Relaxed structures: R-3m KLuS2(0001) on Cmcm Ta3N5(001)

6 cells of KLuS2(0001) on 4 of Ta3N5(001), with [11-20] along [100]; the film is strained by +0.3% and −1.4% in the plane and +0.5% along its normal. The learned potential PET-MAD placed the film on the substrate, for up to three pairs of terminations. DFT then relaxed up to 6 Å on each side of the interface, with the rest of the substrate held and the rest of the film rigid, and the same atoms of each slab alone.

The strained slab of R-3m KLuS2(0001) alone (18 K, 18 Lu and 36 S atoms), relaxed in r2SCAN+rVV10:
72
Lattice="3.874 0 0 0 20.4808 0 0 0 34.56" pbc="T T F"
K 0.047 1.972 6.697
K 0.048 8.799 6.697
K 0.048 15.626 6.697
S 1.984 3.148 8.542
S 1.984 9.975 8.541
S 1.984 16.802 8.542
S 0.046 6.55 8.554
S 0.047 13.377 8.553
S 0.047 20.204 8.554
Lu 1.984 0.852 10.017
Lu 0.047 4.311 9.992
Lu 1.983 7.679 10.017
Lu 0.047 11.138 9.991
Lu 1.984 14.505 10.017
Lu 0.047 17.965 9.992
S 0.046 2.031 11.455
S 1.983 5.422 11.462
S 0.046 8.858 11.455
S 1.984 12.248 11.462
S 0.047 15.684 11.455
S 1.983 19.075 11.462
K 1.982 3.175 13.637
K 0.045 6.589 13.637
K 1.982 10.002 13.637
K 0.045 13.416 13.637
K 1.982 16.829 13.637
K 0.045 20.243 13.637
S 1.982 0.897 15.82
S 0.045 4.31 15.82
S 1.982 7.723 15.82
S 0.045 11.137 15.82
S 1.982 14.55 15.82
S 0.045 17.964 15.82
Lu 0.046 2.037 17.281
Lu 1.983 5.451 17.281
Lu 0.046 8.864 17.281
Lu 1.983 12.278 17.281
Lu 0.046 15.691 17.281
Lu 1.983 19.105 17.281
S 1.983 3.179 18.742
S 0.046 6.593 18.742
S 1.983 10.006 18.742
S 0.046 13.419 18.742
S 1.983 16.833 18.742
S 0.046 20.246 18.742
K 1.982 0.9 20.923
K 0.045 4.313 20.923
K 1.982 7.727 20.923
K 0.045 11.14 20.923
K 1.982 14.554 20.923
K 0.045 17.967 20.923
S 0.044 2.041 23.058
S 1.982 5.474 23.055
S 0.044 8.867 23.058
S 1.982 12.301 23.055
S 0.044 15.694 23.058
S 1.982 19.128 23.055
Lu 1.98 3.215 24.517
Lu 0.043 6.592 24.545
Lu 1.98 10.042 24.517
Lu 0.043 13.419 24.545
Lu 1.98 16.869 24.517
Lu 0.043 20.246 24.545
S 1.982 0.923 26.007
S 0.046 4.344 25.988
S 1.982 7.75 26.007
S 0.046 11.171 25.988
S 1.982 14.577 26.007
S 0.046 17.998 25.988
K 0.049 2.102 27.882
K 0.049 8.929 27.882
K 0.049 15.756 27.882
